Relaxed structures: Fm-3m TiN(100) on P-4m2 InGaSb2(001) [zincblende (100)]

9 cells of TiN(100) on 4 of InGaSb2(001), with [01-1] along [010]; the film is strained by −1.0% and −1.0% in the plane and +0.6% along its normal. The learned potential PET-MAD placed the film on the substrate, for up to three pairs of terminations. DFT then relaxed up to 6 Å on each side of the interface, with the rest of the substrate held and the rest of the film rigid, and the same atoms of each slab alone.

The strained slab of Fm-3m TiN(100) alone (54 N and 54 Ti atoms), relaxed in r2SCAN+rVV10:
108
Lattice="0 8.8893 0 -8.8893 0 0 0 0 24" pbc="T T F"
N -7.407 2.692 6.665
N -4.444 2.692 6.665
N -1.481 2.691 6.665
N -7.407 5.655 6.665
N -4.444 5.655 6.665
N -1.481 5.655 6.665
N -7.407 8.618 6.665
N -4.444 8.618 6.665
N -1.481 8.618 6.665
Ti -5.926 1.21 6.844
Ti -2.963 1.21 6.844
Ti 0 1.21 6.844
Ti -5.926 4.173 6.844
Ti -2.962 4.173 6.844
Ti 0.001 4.173 6.844
Ti -5.926 7.136 6.844
Ti -2.962 7.136 6.844
Ti 0 7.136 6.844
N -5.926 1.21 8.819
N -2.962 1.21 8.819
N 0.001 1.21 8.819
N -5.926 4.173 8.819
N -2.963 4.173 8.819
N 0.001 4.173 8.819
N -5.926 7.136 8.819
N -2.962 7.136 8.819
N 0.001 7.136 8.819
Ti -7.407 2.692 8.883
Ti -4.444 2.691 8.883
Ti -1.481 2.692 8.883
Ti -7.407 5.655 8.883
Ti -4.444 5.655 8.883
Ti -1.481 5.655 8.883
Ti -7.407 8.618 8.883
Ti -4.444 8.618 8.883
Ti -1.481 8.618 8.883
Ti -5.926 1.21 10.927
Ti -2.962 1.21 10.927
Ti 0.001 1.21 10.927
Ti -5.926 4.173 10.927
Ti -2.962 4.173 10.927
Ti 0.001 4.173 10.927
Ti -5.925 7.136 10.927
Ti -2.962 7.136 10.927
Ti 0.001 7.136 10.927
N -7.407 2.692 10.98
N -4.444 2.692 10.98
N -1.481 2.692 10.98
N -7.407 5.655 10.98
N -4.444 5.655 10.98
N -1.481 5.655 10.98
N -7.407 8.618 10.98
N -4.444 8.618 10.98
N -1.481 8.618 10.98
N -8.887 1.21 13.049
N -5.924 1.21 13.049
N -2.961 1.21 13.049
N -8.887 4.173 13.049
N -5.924 4.173 13.049
N -2.961 4.173 13.049
N -8.887 7.136 13.049
N -5.924 7.136 13.049
N -2.961 7.136 13.049
Ti -7.408 2.692 13.079
Ti -4.445 2.692 13.079
Ti -1.482 2.692 13.079
Ti -7.408 5.655 13.079
Ti -4.445 5.655 13.079
Ti -1.482 5.655 13.079
Ti -7.408 8.618 13.079
Ti -4.445 8.618 13.079
Ti -1.482 8.618 13.079
Ti -5.926 1.209 15.165
Ti -2.963 1.209 15.165
Ti 0 1.209 15.165
N -7.406 2.691 15.186
N -4.443 2.691 15.186
N -1.48 2.691 15.186
Ti -5.926 4.172 15.165
Ti -2.963 4.172 15.165
Ti 0 4.172 15.165
N -7.406 5.654 15.186
N -4.443 5.654 15.186
N -1.48 5.654 15.186
Ti -5.926 7.135 15.165
Ti -2.963 7.135 15.165
Ti 0 7.135 15.165
N -7.406 8.617 15.186
N -4.443 8.617 15.186
N -1.48 8.617 15.186
Ti -7.405 2.69 17.176
Ti -4.442 2.69 17.176
Ti -1.479 2.69 17.176
Ti -7.405 5.653 17.176
Ti -4.442 5.653 17.176
Ti -1.479 5.653 17.176
Ti -7.405 8.616 17.176
Ti -4.442 8.616 17.176
Ti -1.479 8.616 17.176
N -8.886 1.21 17.37
N -5.923 1.21 17.37
N -2.96 1.21 17.37
N -8.886 4.174 17.37
N -5.923 4.174 17.37
N -2.96 4.174 17.37
N -8.886 7.137 17.37
N -5.923 7.137 17.37
N -2.96 7.137 17.37

The interface (16 Ga, 16 In, 54 N, 32 Sb and 54 Ti atoms), relaxed in r2SCAN+rVV10:
172
Lattice="0 8.8893 0 -8.8893 0 0 0 0 50.4" pbc="T T F"
Sb -2.221 0.282 7.018
Ga -6.665 2.224 7.007
Sb -2.216 4.168 7.014
Sb -6.666 4.727 7.018
Ga -2.22 6.669 7.007
Sb -6.661 8.612 7.014
In -8.887 0.003 8.8
In -4.445 0.004 8.803
In -4.442 4.448 8.8
In 0 4.449 8.803
Sb -8.884 2.225 10.535
Sb -4.45 2.226 10.535
Sb -4.439 6.67 10.535
Sb -0.005 6.671 10.535
Ga -6.667 2.222 12.003
Ga -2.222 2.222 12.003
Ga -6.667 6.667 12.003
Ga -2.222 6.667 12.003
Sb -6.667 0 13.489
Sb -2.222 0 13.489
Sb -6.667 4.445 13.489
Sb -2.222 4.445 13.489
In -4.445 0 15.197
In 0 0 15.197
In -4.445 4.445 15.197
In 0 4.445 15.197
Sb -4.445 2.222 16.904
Sb 0 2.222 16.904
Sb -4.445 6.667 16.904
Sb 0 6.667 16.904
Ga -6.667 2.222 18.391
Ga -2.222 2.222 18.391
Ga -6.667 6.667 18.391
Ga -2.222 6.667 18.391
Sb -6.667 0 19.877
Sb -2.222 0 19.877
Sb -6.667 4.445 19.877
Sb -2.222 4.445 19.877
In -4.445 0 21.585
In 0 0 21.585
In -4.445 4.445 21.585
In 0 4.445 21.585
Sb -4.445 2.222 23.292
Sb 0 2.222 23.292
Sb -4.445 6.667 23.292
Sb 0 6.667 23.292
Ga -6.667 2.222 24.779
Ga -2.222 2.222 24.779
Ga -6.667 6.667 24.779
Ga -2.222 6.667 24.779
Sb -2.221 4.433 26.199
Sb -2.22 0.019 26.285
Sb -6.663 4.451 26.274
Sb -6.662 8.876 26.303
In -4.389 4.386 27.934
In -0.051 4.387 27.929
In -4.429 0.018 28.041
In -0.008 0.015 28.035
Sb -4.037 6.593 29.685
Sb -0.365 6.591 29.686
Sb -8.613 2.283 29.77
Sb -4.707 2.285 29.781
Ga -6.646 6.468 30.082
Ga -2.209 1.858 30.575
N -2.183 1.725 32.621
N -8.102 4.678 32.717
N -5.151 4.679 32.719
N -2.182 4.685 32.682
Ti -3.66 6.176 32.742
Ti -0.705 6.175 32.74
N -8.102 7.668 32.745
N -5.151 7.668 32.747
N -2.182 7.655 32.73
Ti -3.692 0.193 32.829
Ti -0.671 0.194 32.828
N -8.094 1.701 32.798
N -5.156 1.7 32.803
Ti -6.625 3.191 32.824
Ti -3.705 3.25 32.789
Ti -0.658 3.247 32.784
Ti -6.625 6.158 32.84
Ti -6.625 0.237 32.874
N -6.626 0.224 34.841
N -3.654 0.24 34.818
N -0.708 0.24 34.817
Ti -2.181 1.735 34.832
N -6.626 3.216 34.822
N -3.653 3.208 34.813
N -0.709 3.208 34.811
N -6.626 6.162 34.834
N -3.668 6.161 34.807
N -0.694 6.161 34.807
Ti -8.109 1.729 34.903
Ti -5.144 1.728 34.905
Ti -8.124 4.675 34.88
Ti -5.128 4.676 34.882
Ti -2.18 4.698 34.858
Ti -8.126 7.641 34.896
Ti -5.125 7.642 34.898
Ti -2.181 7.626 34.875
Ti -3.667 0.237 36.946
Ti -0.694 0.237 36.945
Ti -3.67 3.204 36.938
Ti -0.692 3.203 36.938
Ti -3.656 6.167 36.95
Ti -0.705 6.167 36.949
Ti -6.625 0.251 36.963
N -8.111 1.72 37
N -5.139 1.721 37.001
N -2.181 1.723 36.968
Ti -6.626 3.192 36.95
N -8.107 4.685 36.991
N -5.145 4.685 36.992
N -2.181 4.68 36.98
Ti -6.625 6.166 36.952
N -8.106 7.646 36.996
N -5.145 7.646 36.997
N -2.181 7.651 36.987
N -6.624 0.239 39.061
N -3.661 0.239 39.061
N -0.698 0.239 39.061
Ti -8.107 1.722 39.092
Ti -5.144 1.722 39.092
Ti -2.181 1.722 39.092
N -6.624 3.202 39.061
N -3.661 3.202 39.061
N -0.698 3.202 39.061
Ti -8.107 4.685 39.092
Ti -5.144 4.685 39.092
Ti -2.181 4.685 39.092
N -6.624 6.165 39.061
N -3.661 6.165 39.061
N -0.698 6.165 39.061
Ti -8.107 7.648 39.092
Ti -5.144 7.648 39.092
Ti -2.181 7.648 39.092
Ti -6.626 0.239 41.178
Ti -3.663 0.239 41.178
Ti -0.7 0.239 41.178
N -8.105 1.72 41.199
N -5.142 1.72 41.199
N -2.179 1.72 41.199
Ti -6.626 3.202 41.178
Ti -3.663 3.202 41.178
Ti -0.7 3.202 41.178
N -8.105 4.684 41.199
N -5.142 4.684 41.199
N -2.179 4.684 41.199
Ti -6.626 6.165 41.178
Ti -3.663 6.165 41.178
Ti -0.7 6.165 41.178
N -8.105 7.647 41.199
N -5.142 7.647 41.199
N -2.179 7.647 41.199
Ti -8.105 1.72 43.189
Ti -5.142 1.72 43.189
Ti -2.179 1.72 43.189
Ti -8.105 4.683 43.189
Ti -5.142 4.683 43.189
Ti -2.179 4.683 43.189
Ti -8.105 7.646 43.189
Ti -5.142 7.646 43.189
Ti -2.179 7.646 43.189
N -6.623 0.24 43.383
N -3.66 0.24 43.383
N -0.696 0.24 43.383
N -6.623 3.203 43.383
N -3.66 3.203 43.383
N -0.696 3.203 43.383
N -6.623 6.166 43.383
N -3.66 6.166 43.383
N -0.696 6.166 43.383
